Relaxed structures: Fm-3m NaCl(100) on Pca21 Bi2MoO6(110)

6 cells of NaCl(100) on 1 of Bi2MoO6(110), with [001] along [001]; the film is strained by +2.6% and −1.4% in the plane and +0.0% along its normal. The learned potential PET-MAD placed the film on the substrate, for up to three pairs of terminations. DFT then relaxed up to 6 Å on each side of the interface, with the rest of the substrate held and the rest of the film rigid, and the same atoms of each slab alone.

The interface (32 Bi, 42 Cl, 16 Mo, 42 Na and 96 O atoms), relaxed in r2SCAN+rVV10:
228
Lattice="5.4732 0 0 0 17.0845 0 0 0 53.76" pbc="T T F"
O 0.697 9.064 7.09
O 3.95 1.252 7.431
O 3.897 10.589 7.598
Bi 2.597 7.65 7.681
Bi 2.861 15.904 7.75
O 0.594 2.971 7.901
O 0.784 16.944 8.138
O 1.363 6.086 8.326
Mo 5.38 1.454 8.399
Mo 5.331 9.983 8.355
O 4.263 14.313 8.389
O 3.959 6.139 8.549
O 1.613 14.321 8.479
Bi 2.696 4.416 9.061
O 0.618 11.402 9.151
O 1.978 8.911 9.348
Bi 2.899 12.709 9.257
O 4.657 8.853 9.599
O 1.846 1.679 9.819
O 3.302 16.394 9.791
Bi 0.114 15.009 9.927
O 4.658 1.554 10.065
Bi 5.405 6.489 10.146
O 1.545 4.79 10.845
Mo 2.803 0.761 10.936
O 4.232 4.694 10.873
O 4.356 13.387 10.929
O 3.235 7.248 10.99
Mo 2.844 9.025 10.967
O 3.429 10.749 11.04
O 1.617 13.361 11.015
Bi 0.113 11.794 11.777
O 1.579 17.007 11.897
Bi 5.464 3.138 11.951
O 3.255 2.133 12.056
O 1.462 9.11 12.056
O 4.285 16.804 12.416
Bi 2.745 5.552 12.576
O 0.512 6.678 12.662
O 4.203 8.818 12.688
Bi 2.813 14.094 12.774
O 0.602 14.977 13.292
O 1.545 3.982 13.534
O 4.35 12.475 13.529
O 4.282 3.95 13.63
Mo 0.102 8.211 13.624
O 1.613 12.45 13.604
Mo 0.102 16.736 13.618
O 0.512 1.454 13.785
Bi 2.755 2.344 14.358
O 0.602 9.807 14.432
O 2.032 7.604 14.561
Bi 2.813 10.823 14.557
O 2.032 16.649 14.731
O 4.769 7.452 15.013
Bi 0.076 13.278 15.187
O 4.769 16.496 15.183
O 3.339 14.294 15.312
Bi 0.018 4.673 15.386
O 3.249 5.562 15.96
O 1.545 3.067 16.114
Mo 2.839 7.365 16.126
O 4.35 11.651 16.14
Mo 2.839 15.89 16.12
O 4.282 3.034 16.21
O 1.613 11.626 16.215
O 3.339 9.124 16.453
Bi 0.076 10.007 16.97
O 3.249 0.339 17.082
O 1.467 15.283 17.056
Bi 0.018 1.394 17.166
O 1.467 7.279 17.238
O 4.203 15.068 17.692
Bi 2.755 3.869 17.763
O 0.512 4.924 17.848
O 4.203 7.063 17.874
Bi 2.813 12.34 17.96
O 0.602 13.223 18.477
O 1.545 2.228 18.72
O 4.35 10.721 18.715
O 4.282 2.196 18.816
Mo 0.102 6.457 18.809
O 1.613 10.696 18.79
Mo 0.102 14.982 18.803
O 0.512 16.785 18.97
Bi 2.755 0.59 19.544
O 0.602 8.053 19.618
O 2.032 5.85 19.747
Bi 2.813 9.069 19.743
O 2.032 14.895 19.917
O 4.769 5.697 20.199
Bi 0.076 11.524 20.373
O 4.769 14.742 20.369
O 3.339 12.54 20.497
Bi 0.018 2.919 20.572
O 3.249 3.808 21.145
O 1.545 1.313 21.3
Mo 2.839 5.611 21.312
O 4.35 9.897 21.326
Mo 2.839 14.135 21.306
O 4.282 1.28 21.396
O 1.613 9.872 21.4
O 3.339 7.37 21.638
Bi 0.061 8.257 22.142
O 1.493 13.491 22.253
O 3.301 15.636 22.265
Bi -0.001 16.784 22.336
O 1.548 5.524 22.505
O 4.229 13.175 22.847
O 0.543 3.131 22.908
Bi 2.735 2.121 22.988
O 4.303 5.331 23.085
Bi 2.855 10.575 23.151
O 4.361 9.022 23.897
O 4.3 0.482 24.047
Mo 0.026 4.458 24.042
O 1.596 9.008 24.005
Mo 0.034 13.346 24.037
O 0.541 15.073 24.003
O 1.522 0.54 24.065
O 0.792 11.713 24.091
Bi 2.731 15.861 24.84
Bi 2.846 7.341 24.97
O 1.807 3.381 25.115
O 4.49 3.513 25.098
O 0.667 5.825 25.147
O 4.508 13.524 25.54
O 3.352 11.026 25.62
Bi 0.162 9.651 25.663
Bi 0.053 0.931 25.803
O 1.726 13.607 25.888
O 4.321 8.049 26.426
O 1.498 8.003 26.494
O 1.342 16.35 26.481
O 4.203 16.355 26.472
Mo 2.652 3.846 26.645
O 3.474 5.472 26.57
Mo 2.647 12.256 26.718
Bi 0.103 6.474 27.197
Bi 5.441 14.803 27.223
O 3.499 2.501 27.365
O 1.408 11.375 27.564
O 1.304 4.194 27.713
O 3.716 12.929 27.934
Na 3.946 1.955 29.637
Na 1.195 10.574 29.782
Cl 4.159 16.064 29.822
Cl 3.967 4.87 29.936
Cl 1.08 7.595 29.918
Cl 1.213 1.787 29.973
Na 1.233 4.539 30.027
Cl 3.936 10.365 30.009
Na 3.784 7.671 30.133
Cl 1.2 13.463 30.085
Na 3.927 13.145 30.16
Na 1.446 16.215 30.172
Cl 3.968 1.891 32.692
Na 3.962 4.72 32.744
Cl 1.213 10.445 32.728
Na 1.231 1.9 32.75
Cl 1.224 4.747 32.766
Na 1.171 7.605 32.767
Cl 3.912 7.577 32.817
Na 3.95 10.429 32.769
Na 1.224 13.28 32.816
Cl 3.962 13.302 32.833
Cl 1.293 16.142 32.833
Na 4.038 16.157 32.755
Cl 1.229 1.897 35.559
Na 3.966 1.897 35.559
Na 1.229 4.745 35.559
Cl 3.966 4.745 35.559
Cl 1.229 7.592 35.559
Na 3.966 7.592 35.559
Na 1.229 10.44 35.559
Cl 3.966 10.44 35.559
Cl 1.229 13.287 35.559
Na 3.966 13.287 35.559
Na 1.229 16.134 35.559
Cl 3.966 16.134 35.559
Na 1.229 1.897 38.336
Cl 3.966 1.897 38.336
Cl 1.229 4.745 38.336
Na 3.966 4.745 38.336
Na 1.229 7.592 38.336
Cl 3.966 7.592 38.336
Cl 1.229 10.44 38.336
Na 3.966 10.44 38.336
Na 1.229 13.287 38.336
Cl 3.966 13.287 38.336
Cl 1.229 16.134 38.336
Na 3.966 16.134 38.336
Cl 1.229 1.897 41.113
Na 3.966 1.897 41.113
Na 1.229 4.745 41.113
Cl 3.966 4.745 41.113
Cl 1.229 7.592 41.113
Na 3.966 7.592 41.113
Na 1.229 10.44 41.113
Cl 3.966 10.44 41.113
Cl 1.229 13.287 41.113
Na 3.966 13.287 41.113
Na 1.229 16.134 41.113
Cl 3.966 16.134 41.113
Na 1.241 1.905 43.908
Cl 3.97 1.897 43.877
Cl 1.234 4.744 43.877
Na 3.977 4.752 43.908
Na 1.241 7.6 43.908
Cl 3.97 7.592 43.877
Cl 1.234 10.439 43.877
Na 3.977 10.447 43.908
Na 1.241 13.295 43.908
Cl 3.97 13.286 43.877
Cl 1.234 16.134 43.877
Na 3.977 16.142 43.908
Na 3.97 1.9 46.612
Na 1.234 4.747 46.612
Na 3.97 7.595 46.612
Na 1.234 10.442 46.612
Na 3.97 13.289 46.612
Na 1.234 16.137 46.612
Cl 1.233 1.897 46.718
Cl 3.97 4.745 46.718
Cl 1.233 7.592 46.718
Cl 3.97 10.439 46.718
Cl 1.233 13.287 46.718
Cl 3.97 16.134 46.718

The strained slab of Fm-3m NaCl(100) alone (42 Cl and 42 Na atoms), relaxed in r2SCAN+rVV10:
84
Lattice="5.4732 0 0 0 17.0845 0 0 0 30.24" pbc="T T F"
Cl 1.278 2.764 6.747
Cl 4.011 5.611 6.739
Cl 1.276 8.456 6.741
Cl 4.015 11.302 6.744
Cl 1.281 14.149 6.745
Cl 4.017 16.999 6.745
Na 4.014 2.755 6.85
Na 1.273 5.605 6.855
Na 4.017 8.459 6.856
Na 1.275 11.297 6.853
Na 4.02 14.145 6.852
Na 1.278 16.995 6.853
Na 1.276 2.763 9.545
Na 4.011 5.61 9.537
Na 1.272 8.459 9.549
Na 1.276 14.148 9.541
Na 4.015 17 9.547
Cl 4.011 2.764 9.579
Cl 1.271 5.606 9.584
Cl 4.008 8.457 9.578
Cl 1.279 11.303 9.578
Na 4.018 11.307 9.551
Cl 4.014 14.152 9.582
Cl 1.276 16.997 9.584
Cl 1.275 2.763 12.343
Na 4.011 2.763 12.343
Na 1.275 5.61 12.343
Cl 4.011 5.61 12.343
Cl 1.275 8.457 12.343
Na 4.011 8.457 12.343
Na 1.275 11.305 12.343
Cl 4.011 11.305 12.343
Cl 1.275 14.152 12.343
Na 4.011 14.152 12.343
Na 1.275 17 12.343
Cl 4.011 17 12.343
Na 1.275 2.763 15.12
Cl 4.011 2.763 15.12
Cl 1.275 5.61 15.12
Na 4.011 5.61 15.12
Na 1.275 8.457 15.12
Cl 4.011 8.457 15.12
Cl 1.275 11.305 15.12
Na 4.011 11.305 15.12
Na 1.275 14.152 15.12
Cl 4.011 14.152 15.12
Cl 1.275 17 15.12
Na 4.011 17 15.12
Cl 1.275 2.763 17.897
Na 4.011 2.763 17.897
Na 1.275 5.61 17.897
Cl 4.011 5.61 17.897
Cl 1.275 8.457 17.897
Na 4.011 8.457 17.897
Na 1.275 11.305 17.897
Cl 4.011 11.305 17.897
Cl 1.275 14.152 17.897
Na 4.011 14.152 17.897
Na 1.275 17 17.897
Cl 4.011 17 17.897
Na 1.286 2.77 20.691
Cl 4.016 2.762 20.661
Cl 1.279 5.609 20.661
Na 4.023 5.617 20.691
Na 1.286 8.465 20.691
Cl 4.016 8.457 20.661
Cl 1.279 11.304 20.661
Na 4.023 11.312 20.691
Na 1.286 14.16 20.691
Cl 4.016 14.152 20.661
Cl 1.279 16.999 20.661
Na 4.023 17.007 20.691
Na 4.016 2.765 23.396
Na 1.279 5.612 23.396
Na 4.016 8.46 23.396
Na 1.279 11.307 23.396
Na 4.016 14.155 23.396
Na 1.279 17.002 23.396
Cl 1.279 2.762 23.501
Cl 4.015 5.61 23.501
Cl 1.279 8.457 23.501
Cl 4.015 11.305 23.501
Cl 1.279 14.152 23.501
Cl 4.015 16.999 23.501

The interface (32 Bi, 42 Cl, 16 Mo, 42 Na and 96 O atoms), relaxed in r2SCAN+rVV10:
228
Lattice="5.4732 0 0 0 17.0845 0 0 0 53.76" pbc="T T F"
O 1.805 2.873 7.024
O 1.333 10.657 7.296
O 4.07 1.402 7.532
Bi 0.335 16.858 7.632
Bi 0.067 8.243 7.828
O 3.534 12.231 7.942
Mo 2.729 2.27 8.322
O 3.454 9.214 8.354
Mo 2.614 10.861 8.447
O 1.478 6.676 8.488
O 1.589 15.297 8.536
O 4.325 6.662 8.59
O 4.453 15.603 8.597
O 1.447 1.08 9.062
O 3.134 3.727 9.264
Bi 0.144 13.782 9.265
Bi 0.145 5.052 9.37
O 0.622 8.838 9.806
O 1.664 11.3 9.947
Bi 2.816 7.371 10.007
O 4.088 1.37 10.15
O 4.311 10.909 10.208
Bi 2.829 15.921 10.252
O 0.656 3.071 10.984
O 1.565 5.706 10.996
O 1.555 14.162 11.021
O 4.313 14.228 10.974
O 0.536 16.68 10.968
Mo 0.053 1.351 11.15
O 4.324 5.653 11.092
Mo 0.134 10.173 11.093
Bi 2.773 4.098 11.837
O 2.004 9.34 12.079
Bi 2.791 12.569 12.056
O 2.045 1.321 12.241
O 0.561 11.595 12.154
O 4.746 9.188 12.304
Bi 0.076 15.032 12.689
O 4.786 1.287 12.759
O 3.339 16.048 12.814
Bi 0.018 6.427 12.888
O 3.249 7.316 13.461
Mo 2.839 0.559 13.622
O 1.545 4.821 13.616
Mo 2.839 9.119 13.628
O 4.35 13.405 13.642
O 4.282 4.788 13.712
O 1.613 13.38 13.717
O 3.339 10.878 13.954
Bi 0.076 11.761 14.472
O 3.249 2.093 14.584
O 1.467 17.037 14.558
Bi 0.018 3.148 14.668
O 1.467 9.033 14.74
O 4.203 16.822 15.194
Bi 2.755 5.623 15.265
O 0.512 6.678 15.35
O 4.203 8.818 15.376
Bi 2.813 14.094 15.462
O 0.602 14.977 15.979
O 1.545 3.982 16.222
O 4.35 12.475 16.217
O 4.282 3.95 16.318
Mo 0.102 8.211 16.311
O 1.613 12.45 16.292
Mo 0.102 16.736 16.305
O 0.512 1.454 16.472
Bi 2.755 2.344 17.046
O 0.602 9.807 17.12
O 2.032 7.604 17.248
Bi 2.813 10.823 17.245
O 2.032 16.649 17.418
O 4.769 7.452 17.701
Bi 0.076 13.278 17.875
O 4.769 16.496 17.871
O 3.339 14.294 17.999
Bi 0.018 4.673 18.074
O 3.249 5.562 18.647
O 1.545 3.067 18.802
Mo 2.839 7.365 18.814
O 4.35 11.651 18.828
Mo 2.839 15.89 18.808
O 4.282 3.034 18.898
O 1.613 11.626 18.902
O 3.339 9.124 19.14
Bi 0.076 10.007 19.657
O 1.467 15.283 19.744
O 3.249 0.339 19.77
Bi 0.018 1.394 19.854
O 1.467 7.279 19.925
O 4.203 15.068 20.379
Bi 2.755 3.869 20.451
O 0.512 4.924 20.535
O 4.203 7.063 20.561
Bi 2.813 12.34 20.648
O 0.602 13.223 21.165
O 1.545 2.228 21.407
O 4.35 10.721 21.403
O 4.282 2.196 21.503
Mo 0.102 6.457 21.497
O 1.613 10.696 21.477
Mo 0.102 14.982 21.491
O 0.512 16.785 21.658
Bi 2.759 0.601 22.234
O 0.692 7.995 22.289
Bi 2.822 9.136 22.422
O 1.906 5.583 22.636
O 4.721 5.696 22.859
O 1.983 14.883 22.858
O 3.337 12.504 22.987
O 4.739 14.751 23.034
Bi 0.065 11.558 23.083
Bi 0.07 2.903 23.271
O 1.594 1.357 23.997
Mo 2.884 13.922 24.049
O 4.312 1.311 24.101
Mo 2.898 5.672 24.087
O 3.321 7.451 24.091
O 1.618 9.927 24.108
O 3.463 3.947 24.232
O 4.33 9.982 24.152
Bi 0.015 8.197 24.892
O 1.641 13.121 24.971
Bi 0.097 16.739 25.089
O 4.472 12.765 25.231
O 3.408 15.248 25.28
O 1.719 5.859 25.45
O 0.595 3.326 25.703
Bi 2.879 1.973 25.756
O 4.423 5.916 25.907
Bi 2.828 10.367 25.865
O 1.582 0.366 26.545
O 1.479 8.716 26.525
O 4.241 0.337 26.612
O 4.099 8.684 26.551
Mo 5.386 13.268 26.713
O 0.712 14.901 26.679
Mo 5.362 4.583 26.759
Bi 2.695 7.143 27.235
Bi 2.843 15.889 27.299
O 0.851 11.943 27.358
O 4.145 3.721 27.645
O 4.08 13.561 27.837
O 0.984 5.288 27.932
Na 1.279 11.389 29.653
Na 3.975 2.878 29.841
Cl 1.499 8.383 29.821
Cl 1.244 2.694 30.025
Cl 4.021 11.189 30.025
Cl 1.28 14.275 30.016
Cl 3.857 17.003 30.003
Cl 3.979 5.806 30.104
Na 4.021 13.949 30.116
Na 1.083 -0.001 30.183
Na 1.235 5.463 30.172
Na 4.255 8.543 30.192
Cl 1.287 11.295 32.732
Na 1.261 2.757 32.798
Cl 3.997 2.778 32.763
Na 4.008 5.612 32.845
Na 1.358 8.482 32.789
Na 4.023 11.303 32.794
Na 1.275 14.128 32.8
Cl 4.011 14.155 32.831
Na 3.953 17.015 32.82
Cl 1.272 5.629 32.857
Cl 4.085 8.463 32.863
Cl 1.22 16.995 32.863
Cl 1.277 2.766 35.599
Na 4.014 2.766 35.599
Na 1.277 5.614 35.599
Cl 4.014 5.614 35.599
Cl 1.277 8.461 35.599
Na 4.014 8.461 35.599
Na 1.277 11.308 35.599
Cl 4.014 11.308 35.599
Cl 1.277 14.156 35.599
Na 4.014 14.156 35.599
Na 1.277 17.003 35.599
Cl 4.014 17.003 35.599
Na 1.277 2.766 38.376
Cl 4.014 2.766 38.376
Cl 1.277 5.614 38.376
Na 4.014 5.614 38.376
Na 1.277 8.461 38.376
Cl 4.014 8.461 38.376
Cl 1.277 11.308 38.376
Na 4.014 11.308 38.376
Na 1.277 14.156 38.376
Cl 4.014 14.156 38.376
Cl 1.277 17.003 38.376
Na 4.014 17.003 38.376
Cl 1.277 2.766 41.152
Na 4.014 2.766 41.152
Na 1.277 5.614 41.152
Cl 4.014 5.614 41.152
Cl 1.277 8.461 41.152
Na 4.014 8.461 41.152
Na 1.277 11.308 41.152
Cl 4.014 11.308 41.152
Cl 1.277 14.156 41.152
Na 4.014 14.156 41.152
Na 1.277 17.003 41.152
Cl 4.014 17.003 41.152
Na 1.289 2.773 43.947
Cl 4.018 2.765 43.916
Cl 1.282 5.613 43.916
Na 4.025 5.621 43.947
Na 1.289 8.468 43.947
Cl 4.018 8.46 43.916
Cl 1.282 11.308 43.916
Na 4.025 11.316 43.947
Na 1.289 14.163 43.947
Cl 4.018 14.155 43.916
Cl 1.282 17.003 43.916
Na 4.025 17.011 43.947
Na 4.018 2.768 46.651
Na 1.282 5.616 46.651
Na 4.018 8.463 46.651
Na 1.282 11.311 46.651
Na 4.018 14.158 46.651
Na 1.282 17.006 46.651
Cl 1.281 2.766 46.757
Cl 4.018 5.613 46.757
Cl 1.281 8.461 46.757
Cl 4.018 11.308 46.757
Cl 1.281 14.156 46.757
Cl 4.018 17.003 46.757
